Relaxed crystal structures

K2IrF6 (P-3m1), relaxed in r2SCAN:
{"group": "P-3m1", "cell": {"a": 5.767, "c": 4.586}, "sites": [["K", "2d", "1/3", "2/3", 0.2858], ["Ir", "1a", 0, 0, 0], ["F", "6i", 0.1637, 0.8363, 0.7695]]}

K3CuF6 (Fm-3m), relaxed in r2SCAN:
{"group": "Fm-3m", "cell": {"a": 8.657}, "sites": [["Cu", "4a", 0, 0, 0], ["K", "4b", 0.5, 0.5, 0.5], ["K", "8c", 0.25, 0.25, 0.25], ["F", "24e", 0.2175, 0, 0]]}

AgIrF6 (P42/mcm), relaxed in r2SCAN:
{"group": "P4_2/mcm", "cell": {"a": 4.988, "c": 8.96}, "sites": [["Ag", "2b", 0, 0, 0.25], ["Ir", "2c", 0.5, 0.5, 0], ["F", "4i", 0.2282, 0.2282, 0], ["F", "8o", 0.3056, 0.3056, 0.3554]]}

K2IrClF5 (Cmcm), relaxed in r2SCAN:
{"group": "Cmcm", "cell": {"a": 5.874, "b": 17.176, "c": 6.548}, "sites": [["K", "4c", 0, 0.4089, 0.25], ["K", "4c", 0, 0.7538, 0.25], ["Ir", "4c", 0, 0.1399, 0.25], ["Cl", "4c", 0, 1.0092, 0.25], ["F", "4c", 0, 0.2536, 0.25], ["F", "16h", 0.2315, 0.1461, 0.0344]]}

K2IrBrF5 (Cmcm), relaxed in r2SCAN:
{"group": "Cmcm", "cell": {"a": 5.984, "b": 18.027, "c": 6.382}, "sites": [["K", "4c", 0, 0.4005, 0.25], ["K", "4c", 0, 0.7518, 0.25], ["Ir", "4c", 0, 0.1431, 0.25], ["Br", "4c", 0, 0.01, 0.25], ["F", "4c", 0, 0.2533, 0.25], ["F", "16h", 0.2284, 0.1486, 0.0316]]}

IrCl2F4 (P-1), relaxed in r2SCAN:
{"group": "P-1", "cell": {"a": 5.632, "b": 5.232, "c": 5.976, "alpha": 82.99, "beta": 66.65, "gamma": 119.34}, "sites": [["Ir", "1a", 0, 0, 0], ["Cl", "2i", 0.1387, -0.1331, 0.2719], ["F", "2i", -0.1568, 0.178, 0.2156], ["F", "2i", -0.4045, -0.3921, 0.1994]]}

IrCl2F4 (P-1), relaxed in HSE06:
{"group": "P-1", "cell": {"a": 6.183, "b": 6.024, "c": 6.34, "alpha": 81.84, "beta": 71.81, "gamma": 124.62}, "sites": [["Ir", "1a", 0, 0, 0], ["Cl", "2i", 0.1257, -0.1243, 0.2574], ["F", "2i", -0.0978, 0.1747, 0.1823], ["F", "2i", -0.3908, -0.355, 0.1861]]}

IrBr2F4 (C2/m), relaxed in r2SCAN:
{"group": "C2/m", "cell": {"a": 9.989, "b": 5.678, "c": 5.112, "beta": 119.95}, "sites": [["Ir", "2a", 0, 0, 0], ["Br", "4i", 0.2465, 0, 0.0101], ["F", "8j", 0.0741, 0.235, 0.3015]]}

IrBrF5 (P-1), relaxed in r2SCAN:
{"group": "P-1", "cell": {"a": 6.258, "b": 5.32, "c": 9.217, "alpha": 91.25, "beta": 107.03, "gamma": 58.1}, "sites": [["Ir", "2i", 0.0022, 0.2578, -0.2662], ["Br", "2i", 0.277, -0.0784, -0.0318], ["F", "2i", -0.2219, 0.5314, -0.4493], ["F", "2i", 0.2073, 0.4257, -0.231], ["F", "2i", -0.2178, 0.1108, -0.3084], ["F", "2i", 0.2088, -0.0115, -0.373], ["F", "2i", -0.2145, 0.5404, -0.165]]}
